Relaxed structures from a DFT study of a free-standing (101) film of 8 cation layers cut from polar orthorhombic (Pca21) HfO2; polar axis c, at +1.5% biaxial strain, bare

They can include metastable forms, forms that only their symmetry keeps from distorting, and reference structures, such as a clean host or a free molecule. Many lattices were held, and may come from another functional. Learned potentials proposed many of the starting structures, and made any amorphous part.

A bulk crystal (HfO2), relaxed in r2SCAN+rVV10 with the lattice of the film's plane held:
{"group": "Pc", "cell": {"a": 5.046, "b": 5.09, "c": 5.23, "beta": 91.58}, "sites": [["Hf", "2a", 0.2524, 0.2647, 0.0321], ["Hf", "2a", 0.7542, 0.2681, 0.4679], ["O", "2a", 0.003, 0.4633, 0.7663], ["O", "2a", 0.3951, 0.0688, 0.3679], ["O", "2a", 0.5029, 0.4626, 0.7306], ["O", "2a", 0.8944, 0.0698, 0.1352]]}

A film (16 Hf and 32 O atoms), relaxed in r2SCAN+rVV10:
48
Lattice="5.0899 0 0 0 7.367 0 0 0 27.6" pbc="T T F"
O 4.67 2.949 7.018
O 2.153 2.065 7.245
O 2.392 5.836 7.215
Hf 1.366 0.218 7.555
Hf 1.024 4.146 7.566
O 5.056 5.984 7.567
Hf 3.685 2.252 8.669
O 0.205 1.012 8.975
O 2.498 3.993 8.982
Hf 3.648 5.732 9.019
O 2.65 0.219 9.082
O 5.046 3.968 9.352
O 4.838 6.425 10.56
O 2.798 2.157 10.67
O 2.427 5.68 10.849
Hf 1.246 0.391 10.889
Hf 1.486 3.789 10.932
O 0.348 2.132 11.438
Hf 3.848 5.833 12.424
O 2.562 0.289 12.463
O 0.371 4.618 12.452
O 2.779 3.777 12.643
Hf 3.807 1.946 12.702
O 5.085 0.106 12.94
O 2.822 5.794 14.206
O 4.93 2.687 14.254
Hf 1.412 3.959 14.305
Hf 1.485 0.026 14.467
O 2.539 1.838 14.45
O 0.374 5.614 14.994
O 2.627 3.87 15.905
O 0.3 0.746 15.974
Hf 3.887 2.121 16.15
O 2.729 7.281 16.237
Hf 3.818 5.472 16.261
O 4.983 3.735 16.818
Hf 1.347 0.107 17.79
O 2.621 1.962 17.795
O 4.757 6.303 17.94
O 2.364 5.359 18.032
O 0.146 1.726 18.49
Hf 1.302 3.612 18.467
O 2.29 0.081 19.532
Hf 3.625 1.595 19.679
Hf 3.776 5.744 19.65
O 0.068 4.332 19.79
O 2.671 3.353 20.003
O 4.482 7.322 20.582

A film (16 Hf and 32 O atoms), relaxed in r2SCAN+rVV10:
48
Lattice="5.0899 0 0 0 7.367 0 0 0 26.9" pbc="T T F"
O 4.784 3.091 7.017
O 2.559 5.989 7.009
O 0.13 5.887 7.204
Hf 1.365 0.222 7.458
O 2.181 2.15 7.548
Hf 1.266 4.203 7.482
O 4.63 0.639 8.29
Hf 3.911 2.497 8.736
Hf 3.879 6.004 8.718
O 2.638 4.294 9.071
O 0.102 4.234 9.198
O 2.118 7.194 9.201
O 2.619 2.139 10.534
O 4.618 6.601 10.57
O 0.091 2.028 10.668
Hf 1.373 3.859 10.863
Hf 1.321 0.352 11.019
O 2.056 5.712 11.423
O 4.598 4.179 11.876
Hf 3.884 2.205 12.328
Hf 3.895 6.007 12.451
O 2.626 0.507 12.657
O 2.078 3.289 12.739
O 0.067 0.378 12.764
O 2.612 5.667 14.134
O 4.623 2.756 14.16
O 0.081 5.539 14.241
Hf 1.351 0.039 14.448
Hf 1.339 3.841 14.57
O 2.054 1.866 15.021
O 4.6 0.334 15.473
Hf 3.867 5.693 15.878
Hf 3.918 2.187 16.036
O 2.636 4.017 16.23
O 2.073 6.811 16.328
O 0.075 3.906 16.365
O 2.647 1.81 17.7
O 4.662 6.22 17.697
O 0.094 1.752 17.827
Hf 1.333 0.04 18.18
Hf 1.366 3.548 18.162
O 2.086 5.406 18.607
O 4.724 3.896 19.347
Hf 3.811 1.842 19.416
Hf 3.91 5.824 19.441
O 2.675 0.158 19.694
O 0.013 0.056 19.891
O 2.238 2.954 19.881
